Relaxed structures from a DFT study of the aqueous equilibrium [Hf(H3SiO4)(OH)3(H2O)2] ⇌ [Hf(H3SiO4)(OH)4(H2O)]⁻ + H⁺; ligand, in any protonation state: silicate

They can include metastable forms and fragments. Learned potentials proposed many of the starting structures.

A dissolved species (10 H, 1 Hf, 9 O and 1 Si atoms, singlet), relaxed in B3LYP-D4 in a continuum of water:
21
pbc="F F F"
Hf -0.51 -0.199 -1.213
O -0.064 1.181 0.278
Si -0.229 1.129 1.871
O -0.139 2.568 2.654
O -1.699 0.536 2.294
O 0.993 0.119 2.38
O -1.447 1.053 -2.473
O -0.301 -1.786 -2.432
O -2.081 -0.811 -0.057
O 0.872 -1.519 0.166
O 1.555 0.482 -2.015
H 0.716 3.023 2.685
H -2.047 -0.045 1.569
H 1.019 -0.158 3.309
H -1.495 0.954 -3.434
H 0.229 -2.592 -2.404
H -2.431 -1.712 -0.11
H 1.675 -1.899 -0.223
H 1.136 -1.097 1.016
H 2.109 -0.177 -2.465
H 2.138 0.949 -1.394

A dissolved species (12 H, 1 Hf, 10 O and 1 Si atoms, singlet), relaxed in B3LYP-D4 in a continuum of water:
24
pbc="F F F"
Hf 0.402 -0.677 -0.99
O 0.94 0.257 0.794
Si 0.326 0.71 2.195
O -0.289 -0.543 3.067
O -0.875 1.794 1.803
O 1.382 1.385 3.255
O -0.815 -0.99 -2.618
O 2.225 -0.738 -1.92
O -1.219 -1.711 0.495
O 0.914 -2.623 -0.582
O 0.808 1.546 -1.826
O -1.558 0.666 -0.587
H 1.759 -2.901 -0.961
H 2.571 0.089 -2.281
H -0.497 -1.612 -3.287
H 1.801 2.224 3.013
H 0.69 1.647 -2.785
H -1.14 -2.677 0.439
H -0.75 -1.193 2.506
H -1.85 1.221 -1.325
H -1.472 2.108 2.499
H 0.285 2.26 -1.426
H -1.489 1.251 0.204
H -2.149 -1.494 0.317

A dissolved species (8 H, 1 Hf, 8 O and 1 Si atoms, singlet), relaxed in B3LYP-D4 in a continuum of water:
18
pbc="F F F"
Hf -1.064 -0.448 -1.121
O 0.827 0.038 -0.577
Si 1.935 0.45 0.504
O 2.716 1.852 0.175
O 1.093 0.545 1.929
O 3.193 -0.595 0.615
O -1.455 0.31 1.052
O -2.34 1.005 -1.665
O -1.935 -2.142 -0.483
O -0.6 -1.094 -2.958
H 2.186 2.651 0.034
H 1.527 0.853 2.739
H 3.002 -1.53 0.777
H -2.13 -0.117 1.603
H -0.641 0.403 1.604
H -2.809 1.542 -1.01
H -2.319 -2.231 0.4
H -1.188 -1.49 -3.616

A dissolved species (10 H, 1 Hf, 9 O and 1 Si atoms, singlet), relaxed in B3LYP-D4 in a continuum of water:
21
pbc="F F F"
Hf 0.951 0.617 0.181
O -0.853 0.474 1.113
Si -2.365 0.061 0.751
O -2.485 -0.202 -0.868
O -2.911 -1.278 1.545
O -3.352 1.277 1.255
O 1.211 2.608 0.301
O 2.828 0.365 -1.147
O 0.863 -1.733 -0.025
O 0.009 0.458 -1.654
O 2.216 0.13 1.676
H -1.633 0.018 -1.338
H -2.563 -2.137 1.262
H -4.31 1.153 1.176
H 0.694 3.247 -0.208
H 3.591 -0.112 -0.784
H 2.727 0.068 -2.066
H 1.592 -2.268 0.327
H 0.647 -2.105 -0.895
H 0.357 -0.007 -2.427
H 2.787 -0.635 1.825

A dissolved species (10 H, 1 Hf, 9 O and 1 Si atoms, singlet), relaxed in B3LYP-D4 in a continuum of water:
21
pbc="F F F"
Hf 1.094 -0.178 0.543
O 0.354 -0.662 -1.3
Si -0.849 -0.033 -2.162
O -0.783 1.604 -2.148
O -2.223 -0.594 -1.41
O -0.866 -0.428 -3.752
O -1.185 -0.534 1.163
O 3.022 0.144 0.078
O 0.471 1.78 0.283
O 1.33 -2.018 1.351
O 1.182 0.506 2.723
H -3.086 -0.255 -1.692
H -1.093 -1.337 -3.998
H -1.769 -0.602 0.371
H -1.564 0.175 1.707
H 3.718 -0.52 0.183
H -0.362 1.913 -1.303
H 0.003 2.322 0.933
H 0.794 -2.505 1.99
H 0.786 1.35 2.997
H 1.029 -0.126 3.444

A dissolved species (12 H, 1 Hf, 10 O and 1 Si atoms, singlet), relaxed in B3LYP-D4 in a continuum of water:
24
pbc="F F F"
Hf -0.526 -0.954 -0.144
O 1.474 2.39 -0.093
Si 2.113 1.062 0.689
O 0.835 0.167 1.039
O 3.158 0.238 -0.269
O 3.022 1.562 1.963
O 1.315 -1.575 -0.894
O -1.594 -0.007 1.82
O -2.903 -1.022 -0.303
O -0.744 -2.683 0.879
O -1.151 -1.423 -2.07
O -0.864 1.213 -0.898
H -0.498 -1.507 -2.777
H -0.102 1.821 -0.733
H -2.311 0.642 1.739
H -1.526 -2.865 1.418
H 1.31 -2.152 -1.67
H 2.647 2.225 2.562
H -3.026 -1.19 -1.254
H -3.43 -0.232 -0.103
H 2.061 3.024 -0.531
H -0.812 0.494 2.123
H -1.104 1.306 -1.834
H 2.656 -0.535 -0.658

A dissolved species with 12 outer waters (34 H, 1 Hf, 21 O and 1 Si atoms, singlet), relaxed in B3LYP-D4 in a continuum of water:
57
pbc="F F F"
Hf -0.696 0.39 -0.991
O -0.769 1.727 0.557
Si -0.447 2.103 2.087
O -0.066 3.679 2.295
O -1.702 1.823 3.095
O 0.858 1.151 2.518
O -1.535 1.511 -2.426
O -0.057 -1.104 -2.309
O -2.288 -0.689 -0.308
O 0.755 -0.66 0.472
O 1.319 1.464 -1.469
H 0.604 4.066 1.671
H -2.306 1.08 2.811
H 0.764 0.56 3.318
H -1.341 2.451 -2.549
H 0.131 -2.001 -1.963
H -2.922 -1.089 -0.947
H 1.602 -1.039 0.111
H 0.965 -0.093 1.252
H 1.857 0.954 -2.123
H 1.908 1.611 -0.681
O -3.975 -1.758 -2.258
H -3.301 -1.767 -2.984
H -4.19 -2.69 -2.103
O 2.4 -0.453 -3.033
H 1.45 -0.766 -2.949
H 2.642 -0.512 -3.968
O 2.851 -1.845 -0.702
H 3.742 -1.879 -0.323
H 2.932 -1.39 -1.572
O 2.845 1.973 0.73
H 3.751 1.632 0.782
H 2.369 1.61 1.509
O -0.945 -2.752 1.038
H -1.601 -2.197 0.552
H -0.183 -2.134 1.041
O 1.791 4.572 0.538
H 2.337 3.758 0.574
H 1.345 4.518 -0.34
O -1.978 -1.587 -4.13
H -1.228 -1.415 -3.493
H -1.756 -2.424 -4.565
O -1.605 -2.109 3.596
H -1.923 -2.85 4.134
H -1.366 -2.492 2.713
O 0.675 -3.648 -1.199
H 1.508 -3.206 -0.938
H 0.085 -3.53 -0.427
O 0.502 4.107 -1.899
H 0.91 4.505 -2.683
H 0.799 3.17 -1.902
O 0.45 -0.532 4.543
H 1.207 -1.102 4.746
H -0.262 -1.146 4.233
O -3.208 -0.225 2.241
H -2.913 -0.394 1.308
H -2.787 -0.938 2.767

A dissolved species with 12 outer waters (34 H, 1 Hf, 21 O and 1 Si atoms, singlet), relaxed in B3LYP-D4 in a continuum of water:
57
pbc="F F F"
Hf -1.267 -0.562 -0.93
O -0.806 0.701 0.669
Si -0.764 0.418 2.26
O -0.672 1.736 3.208
O -2.135 -0.382 2.707
O 0.576 -0.541 2.467
O -2.327 0.773 -2.023
O -1.289 -2.077 -2.322
O -2.705 -1.367 0.271
O 0.294 -1.93 0.107
O 0.662 0.169 -1.971
H 0.226 2.141 3.348
H -2.523 -0.866 1.926
H 0.711 -1.009 3.34
H -2.443 0.556 -2.967
H -0.541 -2.653 -2.532
H -3.067 -2.233 0.009
H 1.129 -2.027 -0.418
H 0.564 -1.586 0.992
H 1.394 -0.501 -1.931
H 1.008 0.976 -1.488
O 2.818 0.935 1.563
H 2.112 0.319 1.863
H 2.394 1.45 0.84
O 2.484 -1.756 -1.471
H 3.26 -1.427 -0.94
H 2.823 -2.429 -2.08
O 0.781 -1.801 4.809
H -0.184 -1.984 4.944
H 1.198 -2.672 4.726
O 0.243 4.461 -1.479
H -0.681 4.116 -1.584
H 0.569 4.592 -2.383
O 1.245 2.186 -0.361
H 0.441 1.835 0.091
H 0.972 3.058 -0.746
O -2.086 -0.656 -4.631
H -1.829 -1.258 -3.897
H -1.283 -0.106 -4.764
O -1.946 -1.993 4.949
H -2.102 -1.457 4.135
H -2.307 -2.87 4.747
O 4.415 -0.783 0.128
H 5.094 -0.259 -0.323
H 3.901 -0.13 0.668
O -3.271 -3.759 -1.34
H -2.839 -4.564 -1.017
H -2.546 -3.235 -1.762
O -2.267 3.427 -1.58
H -2.298 2.449 -1.77
H -2.871 3.83 -2.221
O 1.834 2.697 3.54
H 2.327 2.162 2.876
H 1.938 3.616 3.252
O 0.222 0.947 -4.629
H 0.969 0.64 -5.165
H 0.445 0.682 -3.708

A dissolved species with 12 outer waters (36 H, 1 Hf, 22 O and 1 Si atoms, singlet), relaxed in B3LYP-D4 in a continuum of water:
60
pbc="F F F"
Hf -0.816 0.234 -0.97
O -0.066 1.485 0.58
Si 0.123 1.273 2.162
O 0.54 2.62 2.989
O -1.276 0.726 2.833
O 1.323 0.13 2.291
O -1.354 1.966 -1.94
O -0.546 -1.266 -2.385
O -2.094 -0.466 0.531
O 0.607 -1.278 0.101
O 1.291 0.871 -1.679
H 1.37 3.046 2.659
H -1.766 0.215 2.132
H 1.463 -0.388 3.136
H -0.795 2.743 -1.802
H 0.239 -1.828 -2.331
H -3.044 -0.262 0.443
H 1.359 -1.603 -0.461
H 1.003 -0.917 0.93
H 1.702 0.396 -2.441
H 1.975 0.923 -0.97
O -2.933 -0.108 -2.079
H -2.892 0.299 -2.985
H -3.069 -1.058 -2.226
O -0.634 -2.874 4.167
H -0.704 -3.788 4.481
H -0.916 -2.886 3.212
O -2.356 1.302 -4.341
H -1.653 0.725 -4.71
H -1.91 1.743 -3.571
O -4.799 0.492 -0.085
H -5.521 -0.154 -0.103
H -4.335 0.373 -0.94
O 1.615 -1.357 4.465
H 2.413 -1.904 4.415
H 0.857 -1.989 4.388
O 2.314 -0.532 -3.791
H 1.512 -0.543 -4.367
H 3.03 -0.151 -4.323
O 3.16 1.04 0.392
H 3.991 0.557 0.268
H 2.69 0.578 1.121
O 2.741 3.608 1.639
H 3.119 2.776 1.286
H 2.15 3.899 0.907
O 2.585 -2.155 -1.525
H 2.561 -1.683 -2.387
H 2.537 -3.097 -1.746
O -1.774 -0.542 5.265
H -1.609 -0.012 4.455
H -1.44 -1.427 5.011
O -0.222 -0.516 -4.894
H -0.457 -1.244 -5.489
H -0.436 -0.842 -3.967
O -1.33 -2.844 1.555
H -1.746 -1.993 1.254
H -0.473 -2.795 1.094
O 0.84 3.859 -0.395
H 1.348 3.64 -1.191
H 0.505 2.985 -0.066

A dissolved species with 12 outer waters (36 H, 1 Hf, 22 O and 1 Si atoms, singlet), relaxed in B3LYP-D4 in a continuum of water:
60
pbc="F F F"
Hf -1.01 -0.2 0.112
O -0.51 1.163 1.597
Si -0.369 1.153 3.189
O -0.343 2.661 3.825
O -1.603 0.312 3.883
O 1.06 0.366 3.529
O -1.618 1.454 -0.963
O -0.408 -1.744 -1.192
O -2.219 -1.038 1.586
O 0.547 -1.468 1.413
O 1.115 0.614 -0.487
H -0.036 3.361 3.191
H -1.995 -0.285 3.19
H 1.087 -0.306 4.265
H -1.13 2.255 -0.712
H 0.465 -2.137 -1.034
H -3.145 -1.183 1.351
H 1.298 -1.823 0.871
H 0.951 -0.909 2.111
H 1.615 0.194 -1.229
H 1.76 0.668 0.268
O -2.974 -0.785 -0.987
H -3.188 -0.367 -1.863
H -3.029 -1.757 -1.137
O 0.159 -1.002 -3.691
H -0.079 -1.69 -4.33
H -0.164 -1.324 -2.799
O -1.14 1.456 -3.573
H -1.295 1.443 -2.582
H -0.626 0.634 -3.739
O -3.638 0.288 -3.4
H -2.792 0.728 -3.656
H -3.773 -0.408 -4.06
O 0.338 3.774 -3.319
H 1.178 3.705 -3.797
H -0.14 2.929 -3.514
O 0.465 4.491 1.964
H 1.343 4.855 2.153
H 0.537 4.122 1.051
O -0.192 -3.259 3.462
H 0.005 -2.738 2.652
H 0.236 -4.117 3.319
O 2.533 -0.688 -2.43
H 1.805 -0.832 -3.084
H 3.251 -0.24 -2.902
O 2.909 0.889 1.535
H 3.585 0.195 1.5
H 2.388 0.696 2.347
O 0.99 -1.614 5.324
H 1.858 -1.963 5.576
H 0.602 -2.291 4.714
O 2.486 -2.376 -0.236
H 2.635 -1.861 -1.062
H 2.6 -3.308 -0.474
O 0.677 3.402 -0.578
H 0.918 2.451 -0.581
H 0.593 3.639 -1.531
O -2.441 -3.468 -1.379
H -2.55 -3.755 -2.298
H -1.583 -2.96 -1.362

A dissolved species (9 H, 1 Hf, 9 O and 1 Si atoms, charge -1, singlet), relaxed in B3LYP-D4 in a continuum of water:
20
pbc="F F F"
Hf -0.004 0.585 0.958
O -0.04 -0.239 -3.761
Si 0.439 -0.397 -2.192
O -0.391 0.454 -1.109
O 0.34 -1.999 -1.801
O 2.002 0.135 -2.217
O -0.737 2.48 1.208
O 0.031 -1.527 0.813
O 1.922 1.045 0.37
O 0.472 0.382 2.953
O -2.27 0.089 1.343
H 0.227 -2.07 -0.812
H -2.56 -0.782 1.028
H -1.578 2.755 1.596
H 0.249 -2.058 1.591
H 0.831 -0.431 3.332
H 2.635 1.024 1.022
H 2.224 0.519 -1.331
H -0.857 -0.688 -4.023
H -2.934 0.724 1.031

A dissolved species (7 H, 1 Hf, 8 O and 1 Si atoms, charge -1, singlet), relaxed in B3LYP-D4 in a continuum of water:
17
pbc="F F F"
Hf 0.892 -0.199 -1.033
O -0.807 -0.521 0.144
Si -1.562 0.02 1.451
O -0.719 1.296 2.064
O -1.784 -1.133 2.613
O -3.133 0.456 1.191
O 1.555 -2.102 -0.767
O -0.292 0.077 -2.661
O 1.292 1.309 0.331
O 2.634 0.35 -1.988
H 2.951 -0.106 -2.78
H 2.066 1.879 0.231
H -3.293 1.162 0.549
H 0.108 0.356 -3.496
H 0.974 -2.745 -0.336
H -0.989 -1.563 2.96
H 0.105 1.464 1.525

A dissolved species (9 H, 1 Hf, 9 O and 1 Si atoms, charge -1, singlet), relaxed in B3LYP-D4 in a continuum of water:
20
pbc="F F F"
Hf -1.06 0.054 -0.024
O 0.681 -0.73 0.861
Si 2.098 0.012 1.029
O 1.894 1.376 1.938
O 2.7 0.354 -0.471
O 3.258 -0.82 1.851
O -0.726 1.678 1.21
O 0.278 0.474 -1.61
O -2.385 -0.978 1.148
O -2.539 0.999 -1.105
O -1.248 -1.928 -1.267
H 0.966 1.703 1.818
H 3.685 -1.558 1.392
H -1.207 2.502 1.05
H -0.049 0.929 -2.397
H 1.932 0.458 -1.099
H -2.855 -1.8 0.959
H -2.359 1.595 -1.844
H -2.077 -2.433 -1.237
H -0.986 -1.888 -2.201

A dissolved species (9 H, 1 Hf, 9 O and 1 Si atoms, charge -1, singlet), relaxed in B3LYP-D4 in a continuum of water:
20
pbc="F F F"
Hf -0.039 0.432 1.032
O -0.075 -0.141 -3.722
Si 0.439 -0.326 -2.168
O -0.445 0.399 -1.036
O 0.486 -1.947 -1.848
O 1.95 0.34 -2.191
O -0.893 2.291 1.285
O 0.148 -1.66 0.804
O 1.877 0.97 0.471
O 0.406 0.245 3.03
O -2.259 -0.241 1.406
H 0.385 -2.081 -0.865
H -2.529 -1.092 1.023
H -1.361 2.754 0.578
H 0.472 -2.205 1.534
H 0.488 0.994 3.636
H 2.598 0.875 1.109
H 2.173 0.645 -1.275
H -0.857 -0.642 -3.997
H -2.966 0.39 1.195

A dissolved species (9 H, 1 Hf, 9 O and 1 Si atoms, charge -1, singlet), relaxed in B3LYP-D4 in a continuum of water:
20
pbc="F F F"
Hf 0.022 -1.061 -0.001
O 0.795 0.752 0.741
Si -0.018 2.116 0.996
O -0.636 2.643 -0.443
O 0.838 3.36 1.654
O -1.203 1.839 2.112
O 1.295 -2.283 1.037
O 1.821 -1.137 -1.509
O -1.44 -0.81 1.438
O -0.94 -2.632 -0.926
O -0.709 0.205 -1.532
H -0.762 1.851 -1.038
H 1.442 3.842 1.071
H -1.485 0.891 2.049
H 2.113 -2.702 0.742
H 2.368 -1.938 -1.549
H 1.626 -0.892 -2.428
H -2.238 -1.356 1.409
H -1.637 -2.517 -1.585
H -1.252 -0.17 -2.239

A dissolved species (7 H, 1 Hf, 8 O and 1 Si atoms, charge -1, singlet), relaxed in B3LYP-D4 in a continuum of water:
17
pbc="F F F"
Hf 0.529 -0.219 -1.183
O -1.278 0.117 -0.156
Si -1.466 0.29 1.433
O -0.598 1.614 1.914
O -0.957 -1.089 2.184
O -3.006 0.48 1.979
O 0.64 -1.865 0.059
O -0.431 -0.265 -2.97
O 1.078 1.562 -0.296
O 2.382 -0.549 -1.939
H 3.274 -0.662 -1.591
H 1.996 1.859 -0.369
H -3.429 1.339 1.837
H 0.028 -0.451 -3.802
H 1.451 -2.393 0.057
H -0.326 -1.569 1.593
H 0.112 1.801 1.25

A dissolved species (9 H, 1 Hf, 9 O and 1 Si atoms, charge -1, singlet), relaxed in B3LYP-D4 in a continuum of water:
20
pbc="F F F"
Hf -1.275 0.577 0.147
O 0.36 -0.003 1.261
Si 1.792 -0.686 0.894
O 2.956 0.384 1.409
O 1.829 -1.012 -0.678
O 2.075 -2.038 1.832
O -1.256 2.518 0.727
O 0.431 1.092 -1.432
O -2.611 -0.227 1.438
O -2.539 0.768 -1.434
O -0.722 -1.438 -0.89
H 3.877 0.117 1.276
H 1.621 -2.847 1.556
H -1.78 3.198 0.283
H 0.881 1.936 -1.272
H 1.125 0.367 -1.295
H -3.563 -0.209 1.267
H -2.441 0.512 -2.359
H -1.055 -1.555 -1.793
H 0.297 -1.456 -0.939

A dissolved species with 12 outer waters (33 H, 1 Hf, 21 O and 1 Si atoms, charge -1, singlet), relaxed in B3LYP-D4 in a continuum of water:
56
pbc="F F F"
Hf 0.34 0.471 0.543
O 1.09 0.118 -4.16
Si 1.403 -0.107 -2.564
O 0.267 0.484 -1.577
O 1.519 -1.737 -2.28
O 2.833 0.656 -2.286
O -0.511 2.39 0.699
O 0.619 -1.611 0.25
O 2.272 1.07 0.354
O 0.402 0.103 2.589
O -1.908 -0.051 0.541
H 1.273 -1.907 -1.327
H -2.1 -0.921 0.115
H 0.062 3.134 0.466
H 0.9 -2.197 0.98
H 0.207 0.802 3.252
H 2.982 0.912 1.013
H 2.869 0.911 -1.327
H 0.256 -0.318 -4.491
H -2.475 0.641 0.115
O 1.186 -3.392 2.478
H 1.801 -2.746 2.888
H 0.307 -3.087 2.795
O -1.946 1.231 -2.964
H -1.181 0.926 -2.41
H -1.522 1.864 -3.582
O -0.198 2.036 4.53
H -0.661 1.608 5.266
H -0.909 2.478 4
O 4.32 0.471 2.187
H 3.761 -0.121 2.75
H 4.546 1.22 2.759
O 2.554 -1.154 3.501
H 2.554 -1.105 4.469
H 1.732 -0.658 3.204
O -1.734 -2.533 -0.557
H -0.806 -2.307 -0.241
H -2.026 -3.279 -0.011
O -2.947 2.213 -0.566
H -2.083 2.479 -0.168
H -2.714 1.984 -1.494
O -0.143 2.649 -4.637
H 0.4 1.834 -4.571
H -0.342 2.739 -5.581
O -1.963 3.192 2.802
H -2.814 2.732 2.753
H -1.457 2.888 1.997
O -1.134 -2.017 3.291
H -0.623 -1.203 3.029
H -1.848 -2.077 2.639
O -1.342 -0.917 -4.748
H -1.76 -0.244 -4.168
H -1.286 -1.733 -4.192
O -0.822 -3.094 -3.135
H -1.277 -2.974 -2.27
H 0.077 -2.746 -2.95

A dissolved species with 12 outer waters (33 H, 1 Hf, 21 O and 1 Si atoms, charge -1, singlet), relaxed in B3LYP-D4 in a continuum of water:
56
pbc="F F F"
Hf 0.667 0.123 0.767
O 0.253 0.274 -3.882
Si 0.903 -0.556 -2.621
O 0.139 -0.286 -1.22
O 0.824 -2.152 -3.028
O 2.464 -0.064 -2.495
O -0.346 1.974 0.802
O 1.347 -1.831 0.973
O 2.413 0.946 -0.017
O 1.347 0.455 2.742
O -1.282 -0.661 1.542
H 0.939 -2.786 -2.263
H -1.231 -1.452 2.15
H 0.143 2.668 0.322
H 1.568 -2.204 1.837
H 0.888 1.172 3.21
H 3.146 1.049 0.619
H 2.65 0.342 -1.604
H -0.683 0.041 -4.132
H -1.983 -0.057 1.917
O -2.295 -0.506 -4.357
H -2.067 -1.455 -4.497
H -2.552 -0.454 -3.407
O 1.14 -3.706 -0.876
H 0.332 -4.208 -0.69
H 1.202 -3.024 -0.139
O -1.235 -3.061 -4.613
H -0.479 -2.803 -4.032
H -1.698 -3.761 -4.128
O -2.915 2.056 -0.049
H -2.95 1.264 -0.626
H -1.957 2.089 0.218
O -0.893 2.513 3.35
H -0.66 2.429 2.38
H -0.936 3.464 3.527
O 0.415 3.079 -3.515
H 0.346 2.113 -3.67
H 0.846 3.159 -2.635
O -2.582 -0.288 -1.594
H -2.961 -1.06 -1.147
H -1.611 -0.329 -1.398
O -1.02 -2.729 3.213
H -0.185 -2.441 3.667
H -1.7 -2.729 3.904
O 1.342 -1.793 4.163
H 1.443 -1.606 5.108
H 1.362 -0.903 3.703
O 3.986 1.004 2.439
H 4.164 1.9 2.761
H 3.03 0.838 2.657
O 1.569 3.328 -0.973
H 1.996 2.49 -0.648
H 2.22 4.03 -0.828
O -3.129 1.033 2.519
H -3.251 1.447 1.631
H -2.481 1.625 2.964
